Relaxed point defects in AgIn3As2Te2 (P-4m2)

Each is one defect in a periodic cell, named by the atoms that it adds and removes. Nearby atoms may have rearranged, and its site needn't be the most stable one. Unless it was free, the lattice is the bulk crystal's, which may come from another functional.

One In vacancy (Ag6As12In17Te12), relaxed in r2SCAN+rVV10:
47
Lattice="-8.7776 4.3888 0 -8.7776 -8.7776 0 -21.9439 -13.1663 12.7418" pbc="T T T"
Ag -8.825 0.006 0.029
Ag -4.34 0.003 0.02
Ag -17.275 -4.403 0.116
Ag -13.334 -4.424 0.117
Ag -8.62 -4.367 0.11
Ag -4.658 -4.371 0.118
Te -10.872 -8.755 1.641
Te -11.07 -0.021 1.648
Te -6.581 -0.002 1.639
Te -10.975 -4.388 1.65
Te -6.647 -4.677 1.95
Te -15.3 -4.097 1.96
In -15.378 -11.047 3.344
In -15.344 -6.512 3.342
In -19.748 -6.58 3.397
In -10.868 -6.576 3.499
In -11.074 -2.202 3.503
As -17.29 -2.187 4.658
As -13.428 -2.198 4.666
As -17.563 -10.986 4.872
As -21.959 -6.595 4.869
As -17.537 -6.57 4.872
As -13.157 -6.567 4.868
In -21.943 -13.056 6.279
In -26.336 -8.891 6.275
In -21.94 -8.894 6.269
In -13.166 -8.773 6.347
In -17.555 -4.267 6.265
In -17.554 -8.781 6.353
As -28.511 -13.162 7.834
As -24.144 -13.159 7.822
As -19.75 -13.161 7.818
As -24.136 -8.782 7.815
As -19.764 -8.785 7.839
As -15.357 -8.78 7.868
In -28.531 -15.362 9.315
In -24.142 -15.337 9.326
In -28.537 -10.961 9.311
In -24.12 -10.967 9.315
In -19.737 -10.982 9.332
In -24.155 -6.614 9.33
Te -35.117 -15.363 11.126
Te -30.725 -15.375 11.1
Te -26.345 -15.389 11.105
Te -26.332 -10.953 11.088
Te -21.931 -10.974 11.113
Te -30.718 -10.942 11.107

Zn in place of one In atom (Ag6As12In17Te12Zn, charge +1), relaxed in r2SCAN+rVV10:
48
Lattice="-8.7776 4.3888 0 -8.7776 -8.7776 0 4.3888 0 12.7418" pbc="T T T"
Ag -4.418 -4.437 0.147
Ag -0.019 0.017 0.139
Te -15.163 -4.399 1.404
Te -2.435 -0.014 1.399
Te -10.958 0.01 1.734
Te -6.72 0.024 1.743
Te -10.781 -4.453 1.825
Te -6.629 -4.443 1.782
In -10.97 -6.812 3.349
In -6.628 -6.79 3.335
In -2.139 -2.043 3.29
In -6.548 2.346 3.313
In -6.503 -2.186 3.436
In -11.02 -2.197 3.452
As -8.793 -7.568 4.723
As 0.035 -1.396 4.706
As -4.379 2.195 4.832
As -13.236 -2.224 4.87
As -4.3 -2.16 4.86
As -8.763 -2.083 4.873
In -4.387 -4.38 6.28
In -4.332 0.031 6.347
In -13.213 -4.411 6.351
In -8.768 -0.041 6.578
In -8.791 -4.022 6.665
Zn 0.014 -0.012 6.874
As -11.043 -4.409 7.889
As -6.533 -4.422 7.864
As -2.259 -4.338 7.869
As -2.165 0.018 7.871
As 2.174 -0.036 7.883
As -6.512 0.086 7.875
In -6.583 -2.162 9.316
In -6.579 -6.656 9.365
In -10.979 -2.178 9.374
In -2.237 -2.132 9.369
In -6.584 2.247 9.449
In -2.211 2.157 9.394
Te -4.389 -6.609 11.097
Te -8.771 -6.524 11.076
Te -0.061 -2.291 11.106
Te -8.749 -2.158 11.065
Te -4.435 -2.211 11.088
Te -4.382 2.223 11.144
Ag -0.351 -0.006 12.581
Ag -4.328 -4.405 12.718
Ag -8.409 -4.332 12.731
Ag -4.454 -0.016 12.716

Zn in place of one In atom (Ag12As24In35Te24Zn, charge -1), relaxed in r2SCAN+rVV10:
96
Lattice="-8.7776 0 12.7418 -13.1663 8.7776 0 -13.1663 -8.7776 0" pbc="T T T"
Ag -17.544 -4.382 0.001
Ag -13.17 -4.381 0.002
Ag -8.785 -4.397 0.003
Ag -26.329 0.002 0.012
Ag -8.78 0.003 0.001
Ag -4.379 0.003 0.007
Ag -17.544 4.39 0.005
Ag -13.169 4.387 0.003
Ag -8.783 4.404 -0.001
Te -19.748 -4.378 1.655
Te -15.357 -4.399 1.677
Te -10.977 -4.4 1.672
Te -24.128 0.007 1.67
Te -19.748 0.005 1.658
Te -15.363 0.006 1.663
Te -10.978 0.008 1.66
Te -6.582 0.007 1.66
Te -2.193 0.005 1.679
Te -19.748 4.397 1.657
Te -15.355 4.412 1.679
Te -10.974 4.415 1.668
In -15.293 -6.586 3.446
In -24.195 -2.176 3.442
In -19.755 -2.187 3.404
In -15.351 -2.195 3.399
In -10.973 -2.196 3.394
In -6.567 -2.188 3.403
In -24.196 2.189 3.443
In -19.755 2.201 3.401
In -15.351 2.207 3.4
In -10.974 2.212 3.394
In -6.57 2.206 3.399
In -15.29 6.6 3.448
As -17.54 -6.589 4.874
As -21.953 -2.181 4.877
As -17.552 -2.195 4.883
As -13.161 -2.208 4.893
As -8.773 -2.196 4.879
As -21.952 2.188 4.876
As -17.553 2.204 4.883
As -13.161 2.214 4.892
As -8.775 2.204 4.879
As -17.536 6.598 4.878
As -26.325 -2.055 4.986
As -26.327 2.06 4.985
In -13.163 -4.448 6.339
In -13.161 4.451 6.339
In -21.953 -4.375 6.373
In -17.542 -4.397 6.374
In -30.658 0.005 6.398
Zn -26.329 0.001 6.381
In -22.002 0.004 6.398
In -17.564 0.004 6.375
In -13.164 0.002 6.367
In -8.764 0.004 6.37
In -21.952 4.381 6.373
In -17.541 4.404 6.374
As -28.394 0.004 7.755
As -24.266 0.005 7.754
As -6.56 0.002 7.849
As -24.148 -4.374 7.864
As -19.747 -4.387 7.856
As -15.345 -4.398 7.863
As -19.769 0.002 7.854
As -15.363 0.004 7.865
As -10.965 0.002 7.861
As -24.149 4.378 7.863
As -19.747 4.391 7.856
As -15.344 4.406 7.862
In -19.734 -6.586 9.343
In -19.762 -2.19 9.345
In -15.362 -2.202 9.342
In -10.964 -2.203 9.34
In -28.508 -2.128 9.296
In -24.147 -2.128 9.294
In -28.509 2.137 9.296
In -24.147 2.136 9.297
In -19.761 2.194 9.344
In -15.361 2.211 9.341
In -10.963 2.206 9.34
In -19.734 6.589 9.343
Te -21.931 -6.585 11.081
Te -17.529 -6.584 11.064
Te -26.326 -2.198 11.066
Te -21.962 -2.195 11.065
Te -17.561 -2.196 11.081
Te -13.163 -2.193 11.078
Te -26.328 2.203 11.069
Te -21.96 2.197 11.066
Te -17.561 2.199 11.08
Te -13.162 2.195 11.078
Te -21.931 6.586 11.08
Te -17.53 6.589 11.062
Ag -30.722 0.002 12.736
Ag -26.332 0.002 12.732
Ag -21.95 0.002 12.733

One Ag vacancy (Ag5As12In18Te12), relaxed in r2SCAN+rVV10:
47
Lattice="-8.7776 4.3888 0 -8.7776 -8.7776 0 -21.9439 -13.1663 12.7418" pbc="T T T"
Ag -13.163 0.003 0.014
Ag -13.306 -4.409 0.094
Ag -4.246 0.02 0.091
Te -10.715 -8.777 1.576
Te -15.614 -4.392 1.58
Te -11.005 -4.398 1.641
Te -6.623 -4.398 1.644
Te -10.927 0.007 1.646
Te -6.547 0.013 1.639
In -15.364 -10.968 3.383
In -10.971 -6.637 3.361
In -19.74 -6.529 3.358
In -15.365 -6.531 3.367
In -15.363 -2.25 3.361
In -10.961 -2.198 3.391
As -21.947 -10.979 4.861
As -17.547 -10.972 4.893
As -21.935 -6.577 4.856
As -17.558 -6.586 4.884
As -13.166 -6.581 4.856
As -17.556 -2.191 4.873
In -21.933 -13.171 6.374
In -26.33 -8.79 6.385
In -21.941 -8.776 6.354
In -17.555 -8.771 6.39
In -13.175 -8.774 6.361
In -17.553 -4.383 6.375
As -28.539 -13.155 7.869
As -24.135 -13.166 7.868
As -19.745 -13.168 7.878
As -24.122 -8.786 7.873
As -19.761 -8.787 7.879
As -15.354 -8.77 7.885
In -28.529 -15.355 9.349
In -24.075 -15.354 9.387
In -28.577 -10.975 9.39
In -24.083 -10.975 9.384
In -19.811 -10.975 9.389
In -24.137 -6.588 9.357
Te -35.122 -15.384 11.099
Te -30.72 -15.361 11.116
Te -26.322 -15.336 11.094
Te -26.329 -10.971 11.092
Te -21.949 -11.211 11.175
Te -30.716 -10.731 11.175
Ag -30.679 -13.047 12.649
Ag -30.761 -17.674 12.65

One Te vacancy (Ag6As12In18Te11), relaxed in r2SCAN+rVV10:
47
Lattice="-8.7776 4.3888 0 -8.7776 -8.7776 0 -21.9439 -13.1663 12.7418" pbc="T T T"
Ag -8.86 -4.416 0.104
Ag -8.664 -0.006 0.089
Ag -17.565 -4.407 0.255
Te -11.204 -4.452 1.544
Te -15.151 -4.446 1.538
Te -11.188 -8.769 1.561
Te -6.339 0.01 1.559
Te -6.583 -4.408 1.676
Te -10.941 -0.018 1.663
In -15.348 -6.601 3.336
In -10.983 -6.603 3.347
In -10.99 -2.279 3.342
In -15.312 -10.929 3.369
In -19.788 -6.55 3.37
In -15.323 -2.286 3.359
As -17.547 -10.999 4.835
As -17.557 -6.582 4.84
As -17.547 -2.234 4.838
As -21.924 -11.022 4.921
As -13.175 -6.586 4.914
As -21.939 -6.594 4.964
In -17.57 -8.793 6.341
In -26.315 -8.804 6.36
In -21.963 -8.833 6.44
In -17.543 -4.41 6.388
In -21.936 -13.2 6.472
In -21.917 -4.362 6.451
As -19.691 -13.258 7.948
As -19.733 -8.801 7.913
As -15.387 -8.791 7.902
As -28.468 -13.116 7.967
As -24.168 -13.117 7.967
As -24.185 -8.871 7.959
In -28.503 -15.361 9.388
In -24.082 -15.361 9.386
In -19.8 -11.021 9.38
In -24.162 -6.619 9.375
In -28.246 -10.986 9.636
In -24.402 -10.992 9.642
Te -30.724 -15.381 11.121
Te -35.144 -15.581 11.165
Te -26.292 -15.178 11.173
Te -22.014 -11.029 11.172
Te -30.636 -10.945 11.166
Ag -26.319 -12.355 11.504
Ag -26.329 -9.624 11.526
Ag -35.1 -13.19 12.723
